Relaxed surfaces of Cu2CdSiSeS3 (Cm)

Miller indices refer to the conventional cell with roughly a = 7.8 Å, b = 7.8 Å, c = 6.5 Å, beta = 126.0°. A slab's termination, or an adsorbate's site, needn't be the most stable one. Unless it was free, the lattice is the bulk crystal's, which may come from another functional.

A (001) slab (3 Cd, 6 Cu, 9 S, 3 Se and 3 Si atoms), relaxed in r2SCAN+rVV10 with the first 10 atoms held:
24
Lattice="5.5034 0 0 -0.0117 5.5033 0 0 0 29.9003" pbc="T T F"
Cu 1.399 1.506 12.363
Cu 3.988 4.101 12.363
S 2.886 0.216 13.532
S 5.282 2.617 13.532
Cd 1.286 4.208 14.836
Si 4.103 1.398 14.85
S 5.286 0.217 16.192
Se 2.839 2.658 16.267
Cu 1.199 1.393 17.537
Cu 4.101 4.302 17.537
Cu 1.391 1.348 8.178
S 0.105 3.039 8.298
S 2.68 5.174 8.297
Cd 4.092 1.412 9.625
Si 1.392 4.108 9.657
S 2.57 2.922 11.02
Se 0.131 5.369 11.095
S 0.093 3.007 18.702
S 2.474 5.424 18.707
Si 1.327 4.171 20.034
Cd 4.076 1.434 20.057
S 2.646 3.135 21.368
Cu 1.329 1.491 21.6
Se 5.451 5.23 21.557

A (021) slab (4 Cd, 8 Cu, 12 S, 4 Se and 4 Si atoms), relaxed in r2SCAN+rVV10 with the first 11 atoms held:
32
Lattice="6.4714 0 0 -0.0748 7.7908 0 0 0 26.7019" pbc="T T F"
Si 1.97 1.998 12.445
Cd 1.922 5.81 12.437
Cu 5.297 7.769 12.417
Cu 5.201 3.872 12.594
S 6.37 1.952 13.009
Se 3.12 0.224 13.296
S 3.027 3.68 13.251
S 6.034 5.844 13.406
Cd 6.096 1.892 15.544
Cu 3 3.851 15.524
Si 6.069 5.871 15.553
S 4.396 6.1 7.081
Si 4.297 5.975 9.035
Cd 4.376 1.914 9.674
Cu 1.196 4.031 9.888
S 2.261 5.922 9.87
Cu 1.038 7.728 9.903
Se 5.362 4.19 10.156
S 5.337 7.561 10.167
S 1.928 1.98 10.282
Cu 2.828 7.768 15.704
S 3.989 5.833 16.075
S 0.663 7.546 16.375
S 3.718 1.924 16.527
Se 0.763 4.118 16.453
Cu 0.305 0.485 18.428
Cu 0.209 3.244 18.586
Cd 4.19 5.742 18.569
Si 3.652 1.921 18.693
S 1.69 1.87 19.48
S 4.708 3.564 19.588
Se 4.79 0.177 19.698

A (31-1) slab (5 Cd, 10 Cu, 15 S, 5 Se and 5 Si atoms), relaxed in r2SCAN+rVV10 with the first 14 atoms held:
40
Lattice="6.4714 0 0 -0.5712 10.0786 0 0 0 25.9237" pbc="T T F"
Cd 6.096 4.968 10.977
S 4.828 9.259 11.099
Cu 0.531 8.724 11.527
S -0.102 2.646 11.995
Si 1.97 2.142 12.252
Se 0.747 6.601 12.69
Cu 3 5.694 12.797
S 1.935 0.145 13.043
Cd 3.724 9.314 13.379
S 3.027 3.526 13.501
Cu 5.201 2.991 13.929
S 3.997 6.992 14.397
Si 6.069 6.488 14.654
Se 5.418 0.868 15.092
S 4.095 4.236 6.937
Se 4.886 7.95 7.789
Si 5.659 3.519 7.98
S 5.849 1.432 8.061
Cu 0.288 6.82 8.632
S 0.816 4.69 8.678
Cu 3.304 4.288 9.024
Cd 1.44 0.509 9.116
S 1.719 8.289 9.567
Si 3.871 7.862 9.725
Cu 5.406 1.333 10.341
Se 3.094 2.185 10.269
S 3.738 5.877 10.647
Cu 0.588 10.002 15.22
S 6.184 4.474 15.406
Cd 2.242 3.959 15.922
S 0.544 7.843 16.023
Cu 2.7 7.263 16.355
S 2.301 1.416 16.528
Si 4.298 0.797 17.111
Cu 4.934 4.177 17.229
Cd 5.106 7.116 17.554
Cu 0.63 1.713 17.792
Se 3.069 5.395 17.966
S 3.438 8.972 17.959
S 5.14 2.224 18.451

A (11-1) slab (6 Cd, 12 Cu, 18 S, 6 Se and 6 Si atoms), relaxed in r2SCAN+rVV10 with the first 18 atoms held:
48
Lattice="6.5137 0 0 1.7797 9.9367 0 0 0 28.905" pbc="T T F"
Cd 4.96 3.801 12.032
Cd 2.593 8.769 12.032
S 3.89 1.621 12.812
S 1.523 6.589 12.812
Cu 1.788 2.415 13.234
Cu 5.935 7.383 13.234
Se 0.617 0.459 14.075
Se 4.763 5.427 14.075
Si 4.921 0.806 14.511
Si 2.554 5.774 14.511
S 1.523 3.935 14.924
S 5.67 8.904 14.924
Cu 5.935 4.168 15.793
Cu 3.568 9.136 15.793
S 4.971 2.14 16.188
S 2.604 7.108 16.188
Cd 2.593 2.686 16.873
Cd 6.74 7.654 16.873
S 6.292 2.725 7.882
S 3.8 7.724 8.045
Cd 5.801 9.289 8.347
Se 6.937 6.353 8.893
Cu 4.561 3.462 8.983
Cu 1.777 8.261 8.954
Se 2.969 1.658 9.07
Si 0.727 1.993 9.547
Si 4.836 6.823 9.67
S 6.211 0.149 10.175
S 3.734 5.077 10.19
Cu 1.527 5.393 10.819
Cu 3.988 0.39 10.91
S 0.835 3.253 11.32
S 4.983 8.208 11.347
S 5.599 5.517 17.586
S 1.577 0.464 17.722
Cu 5.973 1.3 18.078
Cu 3.522 6.328 18.134
Se 2.255 4.333 18.891
Se 6.642 9.264 18.953
Si 6.55 4.863 19.398
Si 4.395 9.433 19.393
S 5.428 2.969 19.666
S 3.503 7.641 19.972
Cu 7.821 7.528 20.097
Cu 3.248 2.667 20.164
Cd 0.66 1.728 20.642
S 6.568 5.985 21.089
S 2.745 0.752 21.194

A (110) slab (6 Cd, 12 Cu, 18 S, 6 Se and 6 Si atoms), relaxed in r2SCAN+rVV10 with the first 18 atoms held:
48
Lattice="6.4389 0 0 -1.8004 9.9816 0 0 0 29.0076" pbc="T T F"
Cd 5.436 1.994 12.066
Cd 1.316 6.985 12.066
Se 1.453 2.566 12.775
Se 3.772 7.556 12.775
Cu 2.314 0.356 13.308
Cu 4.633 5.347 13.308
S 4.422 0.803 14.081
S 0.302 5.794 14.081
Si 1.377 3.994 14.549
Si 3.696 8.985 14.549
S 3.45 4.335 14.973
S -0.67 9.326 14.973
Cu 4.633 2.492 15.606
Cu 0.514 7.483 15.606
S 0.302 3.152 16.208
S 2.622 8.143 16.208
Cd 1.316 0.93 16.942
Cd 3.635 5.92 16.942
Se 1.673 8.902 7.67
Se 5.392 3.687 7.792
Cd -0.512 7.903 8.197
Cu 1.997 6.878 8.868
Cu 0.07 1.974 8.978
S 2.284 1.99 8.977
S 4.214 6.728 9.315
Si 3.237 0.248 9.618
Si 5.379 4.859 9.621
S 5.336 0.421 10.085
S 1.011 5.375 10.132
Cu 2.255 3.503 10.652
Cu 4.684 8.53 10.729
S 0.362 9.243 11.247
S 4.351 4.17 11.38
Se 3.775 1.515 17.648
Se -0.349 6.497 17.678
Cu 2.739 9.219 18.189
Cu 0.335 4.213 18.286
S 2.516 4.723 18.904
S -1.516 9.678 18.93
Si 3.653 2.999 19.434
Si -0.477 7.83 19.568
S 1.646 8.15 19.944
Cu 0.519 1.597 20.074
S 5.654 3.39 20.075
Cu 3.167 6.48 20.059
Cd 4.449 0.392 20.644
S 2.589 2.064 21.031
S 4.954 7.108 21.196

A (111) slab (4 Cd, 8 Cu, 12 S, 4 Se and 4 Si atoms), relaxed in r2SCAN+rVV10 with the first 12 atoms held:
32
Lattice="5.5034 0 0 -2.7252 9.705 0 0 0 25.7328" pbc="T T F"
S 2.923 0.775 11.095
Cu 1.492 8.602 11.292
Se -0.149 6.854 11.692
Cd 1.404 4.78 12.077
S -0.184 2.806 12.374
Cu 1.302 1.092 12.675
S 2.908 8.879 13.057
Si -1.413 7.165 13.563
S 2.912 5.431 14.028
Cu 4.205 3.553 14.226
Se 2.564 1.805 14.626
Cd 1.392 9.436 15.011
S 0.215 9.232 7.284
S 0.172 5.748 7.881
Si 0.951 7.619 8.259
Se -0.27 2.218 8.644
Cu 1.138 4.087 8.989
Cd 1.339 0.252 9.1
S 2.651 7.784 9.484
Cu -1.217 6.11 9.635
S 2.985 4.268 10.156
Si 4.124 2.489 10.603
S -0.157 7.42 15.288
Cu 1.571 5.847 15.858
S 0.17 3.877 15.975
Si 1.292 2.111 16.513
Cu -1.818 7.7 16.711
S 0.243 0.264 16.958
Cd 3.706 4.561 17.422
Cu 4.015 1.21 17.752
Se 2.258 6.527 18.049
S 2.392 2.471 18.305

A (221) slab (6 Cd, 12 Cu, 18 S, 6 Se and 6 Si atoms), relaxed in r2SCAN+rVV10 with the first 16 atoms held:
48
Lattice="5.5034 0 0 0.0646 15.0426 0 0 0 24.1241" pbc="T T F"
Cu 1.302 0.937 10.975
S 5.319 2.677 11.015
S 0.194 14.025 10.976
Cd 1.404 4.671 11.108
Se 5.354 6.78 11.135
Cu 1.492 8.572 11.084
Si 1.377 12.245 11.138
S 0.198 10.453 11.256
S 2.908 8.501 12.869
Cu 4.081 10.456 12.868
S 2.594 12.196 12.907
Se 2.564 1.256 13.028
Cu 4.205 3.048 12.976
Si 4.091 6.721 13.03
Cd 4.182 14.19 13
S 2.912 4.929 13.149
S 5.261 13.733 6.955
S 0.193 6.419 7.14
S 0.135 9.908 7.162
Se 5.304 2.776 7.268
Cu 0.743 11.954 7.724
Cd 1.072 0.501 7.758
Cu 1.157 4.582 7.941
Si 0.949 8.161 7.933
Cu 4.337 6.486 8.947
Cu 4.468 14.08 9.025
S 3.005 4.577 9.123
S 2.66 8.152 9.143
Si 4.132 2.732 9.196
Cd 4.153 10.332 9.207
Se 2.595 12.372 9.223
S 2.978 0.922 9.367
S 0.181 3.01 14.766
S 5.262 6.597 14.813
Cd 1.339 8.517 14.916
Se 5.412 10.829 14.89
Si 1.328 1.197 14.961
Cu 1.541 4.955 15.025
S 0.275 14.383 15.018
Cu 1.764 12.531 15.051
Cu 3.877 14.432 16.143
Si 3.586 10.855 16.172
Cd 3.71 3.414 16.308
Cu 3.582 7.045 16.268
S 2.534 1.159 16.688
S 2.844 9.059 16.92
S 2.897 12.613 17.001
Se 2.369 5.329 17.232

A (130) slab (5 Cd, 10 Cu, 15 S, 5 Se and 5 Si atoms), relaxed in r2SCAN+rVV10 with the first 13 atoms held:
40
Lattice="6.4389 0 0 0.5188 10.1628 0 0 0 25.9046" pbc="T T F"
Si 1.377 5.884 11.323
S 3.45 6.387 11.531
Cu 2.314 2.097 11.979
S 4.422 2.859 12.443
Cd 3.635 8.722 12.498
Se 6.091 9.564 12.846
Cu 4.633 5.074 12.971
S 6.741 5.941 13.182
Si 5.497 1.505 13.718
S 1.131 2.008 13.926
Cu 0.514 7.881 14.373
S 2.622 8.643 14.837
Cd 1.316 4.343 14.892
S 2.347 1.556 7.473
Se 4.009 8.316 7.818
Cu 0.385 1.029 8.118
S 4.395 4.773 8.091
Cd 2.335 6.39 8.393
Cu 2.64 3.545 8.561
Si 3.164 0.132 8.835
S 5.166 0.744 9.395
Cu 4.76 6.549 9.562
S 0.443 7.218 9.924
Cd 5.131 3.276 9.978
Se 1.283 3.754 10.486
Cu 0.564 9.431 10.545
S 2.135 0.147 10.751
Se 3.786 5.166 15.228
Cu 2.198 0.679 15.516
S 4.428 1.491 15.584
Si 3.6 7.258 16.218
S 5.748 7.679 16.378
Cd 6.522 10.02 16.708
Cu 4.303 3.399 16.886
S 0.256 4.057 17.243
Cu 0.795 6.208 17.263
Se 1.695 0.652 17.935
Si 1.907 2.886 17.921
S 2.602 7.285 18.003
S 3.469 3.626 18.948

A (001) slab (4 Cd, 8 Cu, 12 S, 4 Se and 4 Si atoms), relaxed in r2SCAN+rVV10 with the first 10 atoms held:
32
Lattice="5.5034 0 0 -0.0117 5.5033 0 0 0 35.0738" pbc="T T F"
Cd 1.286 4.208 14.836
Si 4.103 1.398 14.85
S 5.286 0.217 16.192
Se 2.839 2.658 16.267
Cu 1.199 1.393 17.537
Cu 4.101 4.302 17.537
S 0.085 3.012 18.706
S 2.48 5.412 18.706
Cd 4 1.501 20.009
Si 1.301 4.193 20.024
Cu 1.388 1.349 8.175
S 0.103 3.041 8.294
S 2.678 5.175 8.295
Cd 4.093 1.412 9.621
Si 1.39 4.109 9.654
S 2.568 2.921 11.015
Se 0.131 5.37 11.094
Cu 1.401 1.508 12.361
Cu 3.985 4.099 12.355
S 2.888 0.215 13.531
S 5.28 2.618 13.531
S 2.479 3.007 21.369
Se 0.041 5.457 21.443
Cu 1.306 1.596 22.727
Cu 3.897 4.189 22.702
S 2.807 0.299 23.877
S 5.183 2.722 23.884
Si 4.04 1.464 25.21
Cd 1.275 4.231 25.233
S 5.359 0.428 26.544
Se 2.661 2.523 26.734
Cu 4.03 4.288 26.774
